Relaxed point defects in MgC20N2F28 (P-1)

Each is one defect in a periodic cell, named by the atoms that it adds and removes. Nearby atoms may have rearranged, and its site needn't be the most stable one. Unless it was free, the lattice is the bulk crystal's, which may come from another functional.

Ag in place of one Mg atom (AgC40F56MgN4, charge -1), loosely relaxed in r2SCAN+rVV10:
102
Lattice="-4.0493 9.5132 -0.0533 -1.9193 -4.723 9.2583 7.2109 4.6154 9.0317" pbc="T T T"
F -0.732 3.718 1.234
C -1.354 4.9 1.368
C -2.666 7.416 1.655
N -3.273 8.657 1.691
C -2.608 4.98 1.95
C -3.247 6.204 2.073
F -1.342 1.187 2.204
C 1.337 1.297 2.762
C 0.578 -0.082 2.903
C -0.958 0.235 3.094
F 0.835 2.254 3.569
F -1.708 8.334 4.05
F -0.458 4.407 4.142
C -2.965 8.814 4.171
F -1.299 0.692 4.319
F 0.254 6.415 4.58
F -3.741 7.794 4.576
C -0.478 5.399 5.061
F 1.109 0.218 5.224
F -1.751 5.817 5.174
F 1.949 3.705 5.365
F 4.567 3.462 5.947
F -0.293 2.488 6.028
F 2.314 5.697 6.121
C 1.594 4.593 6.287
C 0.069 4.894 6.418
F -4.272 5.647 6.364
F 1.006 8.162 6.469
F -1.486 -1.418 6.601
F -0.345 10.487 6.635
C -0.675 3.545 6.735
F -1.995 3.68 6.655
F -2.758 0.937 6.826
C -0.215 8.154 7.034
C -0.889 9.36 7.125
F 1.985 4.053 7.531
C -0.762 6.956 7.514
F 1.862 12.338 7.459
N -0.063 5.748 7.556
C 1.913 -0.102 7.774
F 1.268 1.072 7.88
C 4.569 6.859 7.94
F -0.406 3.215 8.076
C -2.03 7.06 8.105
C 3.924 8.073 8.085
C -2.718 8.257 8.214
F 3.953 5.762 8.426
F -2.596 5.957 8.622
F 2.72 8.148 8.685
F 0.135 -1.19 8.87
Ag 7.206 4.612 9.031
Mg 0.623 4.705 9.118
F 1.103 10.594 9.366
F -1.476 1.263 9.553
F 3.84 3.449 9.617
F -2.715 3.647 9.812
C 3.956 1.148 10.022
C 3.271 2.347 10.132
C -2.681 1.335 10.153
F 1.65 6.195 10.163
C -3.329 2.548 10.297
F -0.033 8.333 10.354
C -0.676 9.508 10.461
C 2.002 2.451 10.722
N 1.305 3.66 10.681
F -0.741 5.356 10.704
F -0.625 -2.936 10.771
C 2.126 0.048 11.11
C 1.452 1.254 11.201
F 4.005 8.465 11.41
C 1.917 5.861 11.504
F 1.58 -1.078 11.598
F 3.237 5.725 11.585
F 2.726 10.818 11.631
F 0.231 1.248 11.765
C 1.173 4.512 11.819
F 5.509 3.757 11.89
C -0.352 4.816 11.949
F -1.073 3.713 12.114
F 1.537 6.919 12.212
F -3.32 5.936 12.277
F -0.707 5.704 12.87
F 0.133 9.185 13.008
F 2.989 3.584 13.063
C 1.717 4.005 13.176
F 4.984 1.608 13.657
F 0.982 2.988 13.656
F 2.547 8.733 13.914
C 4.207 0.588 14.061
F 1.698 4.995 14.096
F 2.95 1.068 14.182
F 0.418 7.15 14.663
C 2.201 9.171 15.144
C 0.663 9.487 15.331
C -0.092 8.105 15.468
F 2.581 8.208 16.023
C 4.488 3.197 16.162
C 3.853 4.424 16.285
N 4.505 0.742 16.546
C 3.905 1.987 16.579
C 2.6 4.506 16.869
F 1.981 5.69 17.003

Ag in place of one Mg atom (AgC40F56MgN4, charge +1), loosely relaxed in r2SCAN+rVV10:
102
Lattice="-4.0493 9.5132 -0.0533 -1.9193 -4.723 9.2583 7.2109 4.6154 9.0317" pbc="T T T"
F -0.76 3.755 1.254
C -1.387 4.923 1.358
C -2.705 7.42 1.595
N -3.228 8.688 1.651
C -2.617 5.005 2.007
F -1.373 1.12 2.146
C -3.255 6.225 2.126
C 1.317 1.303 2.687
C 0.563 -0.072 2.895
C -0.97 0.212 3.077
F 0.929 2.238 3.56
F -1.692 8.33 3.969
F -0.401 4.425 4.131
C -2.933 8.826 4.155
F -1.278 0.711 4.281
F 0.285 6.439 4.579
F -3.709 7.826 4.599
C -0.439 5.415 5.052
F 1.19 0.246 5.179
F -1.72 5.817 5.159
F 2.024 3.786 5.391
F -0.194 2.497 6.012
F 4.576 3.486 6.145
F 2.336 5.772 6.196
C 1.635 4.649 6.317
C 0.101 4.91 6.414
F -4.296 5.704 6.359
F -1.527 -1.453 6.506
F 1.019 8.146 6.489
F -1.938 3.644 6.605
F -2.818 0.903 6.708
C -0.617 3.54 6.715
F -0.293 10.494 6.689
C -0.208 8.153 7.03
C -0.857 9.367 7.143
C -0.772 6.958 7.521
F 2.004 12.333 7.527
F 2.01 4.105 7.569
N -0.113 5.74 7.561
C 1.94 -0.083 7.799
F 1.318 1.093 7.917
F -0.369 3.211 8.061
C 4.631 6.868 8.103
C -2.038 7.075 8.131
C 3.963 8.07 8.186
C -2.712 8.277 8.229
F 4.063 5.786 8.643
F -2.623 5.976 8.631
F 2.782 8.165 8.804
F 0.126 -1.164 8.854
Ag 7.191 4.613 9.033
Mg 0.633 4.709 9.122
F -1.559 1.243 9.429
F 1.131 10.573 9.385
F 3.88 3.433 9.621
F -2.843 3.621 9.594
C 3.969 1.132 10.008
C -2.74 1.339 10.048
C 3.294 2.332 10.115
C -3.41 2.539 10.132
F 1.631 6.196 10.201
F -0.059 8.316 10.317
C -0.684 9.491 10.438
F -0.809 -2.913 10.709
C 2.027 2.451 10.723
N 1.372 3.67 10.685
F -0.754 5.299 10.676
C 2.114 0.038 11.092
C 1.462 1.252 11.203
F 1.549 -1.089 11.543
F 4.039 8.505 11.521
C 1.859 5.864 11.55
F 0.234 1.257 11.74
F 3.179 5.768 11.68
F 2.75 10.863 11.724
C 1.146 4.488 11.837
F 5.527 3.709 11.919
C -0.39 4.741 11.925
F -1.089 3.615 12.025
F -3.328 5.893 12.016
F 1.419 6.901 12.25
F -0.791 5.591 12.859
F 2.959 3.577 13.097
F 0.061 9.15 13.058
C 1.677 3.976 13.198
F 4.955 1.576 13.633
F 0.952 2.948 13.66
F 2.533 8.72 13.969
C 4.179 0.576 14.077
F 1.632 4.96 14.126
F 2.937 1.072 14.254
F 0.368 7.157 14.693
C 2.206 9.202 15.177
C 0.671 9.483 15.345
C -0.072 8.099 15.535
C 4.479 3.183 16.106
F 2.601 8.285 16.103
C 3.84 4.403 16.226
N 4.442 0.72 16.586
C 3.926 1.989 16.638
C 2.609 4.486 16.876
F 1.982 5.653 16.979

Ag in place of one Mg atom (AgC40F56MgN4, charge -3), loosely relaxed in r2SCAN+rVV10:
102
Lattice="-4.0493 9.5132 -0.0533 -1.9193 -4.723 9.2583 7.2109 4.6154 9.0317" pbc="T T T"
F -0.742 3.713 1.203
C -1.359 4.909 1.367
C -2.682 7.411 1.675
N -3.314 8.645 1.71
C -2.595 4.98 1.978
C -3.243 6.197 2.105
F -1.356 1.157 2.195
C 1.354 1.299 2.733
C 0.583 -0.071 2.91
C -0.945 0.257 3.129
F 0.879 2.266 3.548
F -1.693 8.357 4.055
F -0.433 4.391 4.164
C -2.948 8.841 4.179
F -1.257 0.795 4.332
F 0.279 6.405 4.574
F -3.722 7.821 4.597
C -0.45 5.4 5.073
F 1.125 0.258 5.211
F -1.73 5.812 5.166
F 1.954 3.672 5.361
F 4.566 3.493 5.977
F -0.266 2.483 6.051
F 2.355 5.659 6.105
C 1.618 4.566 6.285
F -4.268 5.651 6.297
F -0.375 10.427 6.299
C 0.1 4.897 6.431
F 1.086 8.145 6.445
F -1.492 -1.392 6.579
F -1.978 3.681 6.629
F -2.83 0.938 6.732
C -0.654 3.551 6.747
C -0.168 8.161 7.007
C -0.824 9.373 7.077
F 2.012 4.023 7.525
C -0.716 6.976 7.489
F 1.879 12.342 7.464
N -0.006 5.756 7.563
C 1.975 -0.077 7.724
C 4.582 6.85 7.94
F 1.389 1.15 7.952
F -0.422 3.229 8.086
C -1.976 7.1 8.1
C 3.929 8.058 8.094
C -2.649 8.303 8.187
F 3.975 5.734 8.415
F -2.631 5.951 8.473
F 2.753 8.127 8.761
F 0.188 -1.141 8.874
Ag 7.171 4.6 9.042
Mg 0.663 4.705 9.128
F 0.988 10.489 9.226
F -1.564 1.261 9.409
F -2.751 3.667 9.819
F 3.943 3.462 9.896
C 3.898 1.078 10.071
C -2.71 1.34 10.127
C 3.221 2.292 10.13
F 1.696 6.178 10.198
C -3.36 2.549 10.288
F -0.136 8.227 10.282
C -0.738 9.47 10.522
F -0.644 -2.941 10.742
N 1.269 3.644 10.691
F -0.753 5.37 10.722
C 1.97 2.408 10.76
C 2.059 -0.001 11.16
C 1.424 1.236 11.251
C 1.901 5.842 11.542
F 4.061 8.464 11.525
F 0.096 1.238 11.678
F 3.223 5.72 11.683
F 2.722 10.802 11.659
C 1.146 4.487 11.827
F 5.525 3.768 12.03
C -0.373 4.818 11.959
F 1.716 -0.981 12.133
F -1.109 3.72 12.121
F -3.303 5.916 12.211
F 1.495 6.905 12.235
F -0.727 5.699 12.891
F 0.197 9.181 13.009
F 2.963 3.572 13.102
C 1.68 3.968 13.183
F 5.006 1.619 13.671
F 0.95 2.954 13.664
F 2.553 8.653 13.943
C 4.232 0.583 14.05
F 1.638 4.966 14.109
F 2.972 1.055 14.153
F 0.395 7.154 14.662
C 2.204 9.164 15.147
C 0.671 9.488 15.329
C -0.095 8.114 15.476
C 4.476 3.208 16.139
F 2.596 8.248 16.074
C 3.819 4.419 16.261
N 4.535 0.758 16.536
C 3.91 1.994 16.565
C 2.579 4.493 16.864
F 1.959 5.687 17.026

Ag in place of one Mg atom (AgC40F56MgN4, atomic moments summing to 0.8 μB), loosely relaxed in r2SCAN+rVV10:
102
Lattice="-4.0493 9.5132 -0.0533 -1.9193 -4.723 9.2583 7.2109 4.6154 9.0317" pbc="T T T"
F -0.742 3.735 1.243
C -1.361 4.913 1.368
C -2.674 7.409 1.629
N -3.251 8.672 1.659
C -2.609 4.989 1.97
F -1.348 1.154 2.146
C -3.249 6.212 2.096
C 1.312 1.301 2.743
C 0.561 -0.082 2.902
C -0.977 0.212 3.054
F 0.802 2.243 3.548
F -1.724 8.333 4.032
F -0.454 4.415 4.132
C -2.977 8.81 4.171
F -1.331 0.664 4.266
F 0.255 6.422 4.58
F -3.756 7.794 4.574
C -0.473 5.403 5.059
F 1.092 0.224 5.206
F -1.75 5.817 5.172
F 1.949 3.684 5.368
F -0.307 2.484 6.014
F 4.589 3.47 6.016
F 2.322 5.682 6.109
C 1.597 4.581 6.283
C 0.073 4.89 6.413
F -4.273 5.674 6.406
F 1.03 8.155 6.483
F -1.485 -1.438 6.585
F -0.312 10.486 6.64
C -0.676 3.543 6.729
F -1.998 3.683 6.654
F -2.769 0.917 6.794
C -0.196 8.151 7.036
C -0.866 9.361 7.122
F 1.989 4.051 7.53
C -0.751 6.954 7.512
F 1.919 12.344 7.5
N -0.059 5.742 7.551
C 1.932 -0.094 7.765
F 1.291 1.081 7.867
C 4.599 6.85 8.004
F -0.404 3.206 8.065
C -2.02 7.066 8.099
C 3.937 8.058 8.113
C -2.704 8.266 8.202
F 4.005 5.754 8.499
F -2.598 5.966 8.617
F 2.74 8.138 8.71
F 0.142 -1.182 8.85
Mg 0.623 4.704 9.118
Ag -5.961 4.786 9.207
F 1.105 10.589 9.399
F -1.5 1.259 9.516
F 3.843 3.44 9.627
F -2.761 3.645 9.735
C 3.948 1.14 10.042
C -2.694 1.34 10.12
C 3.263 2.339 10.142
C -3.352 2.549 10.234
F 1.649 6.201 10.175
F -0.048 8.326 10.379
C -0.69 9.501 10.478
F -0.672 -2.944 10.745
C 1.993 2.452 10.725
N 1.301 3.663 10.684
F -0.746 5.356 10.703
C 2.106 0.045 11.116
C 1.436 1.255 11.199
F 4.018 8.481 11.444
C 1.92 5.862 11.511
F 1.55 -1.081 11.597
F 3.242 5.719 11.586
F 0.208 1.251 11.746
F 2.736 10.835 11.665
F 5.521 3.72 11.836
C 1.169 4.515 11.823
C -0.355 4.827 11.952
F -1.082 3.726 12.126
F -3.35 5.937 12.239
F 1.552 6.921 12.226
F -0.707 5.724 12.866
F 0.139 9.18 13.04
F 2.989 3.585 13.065
C 1.712 4 13.177
F 4.996 1.606 13.67
F 0.983 2.98 13.653
F 2.57 8.74 13.964
C 4.216 0.592 14.076
F 1.693 4.986 14.106
F 2.965 1.074 14.219
F 0.432 7.16 14.693
C 2.221 9.185 15.181
C 0.685 9.481 15.34
C -0.072 8.102 15.503
C 4.498 3.187 16.149
F 2.593 8.234 16.08
C 3.857 4.409 16.268
N 4.503 0.727 16.584
C 3.922 1.989 16.614
C 2.607 4.485 16.865
F 1.985 5.662 16.987
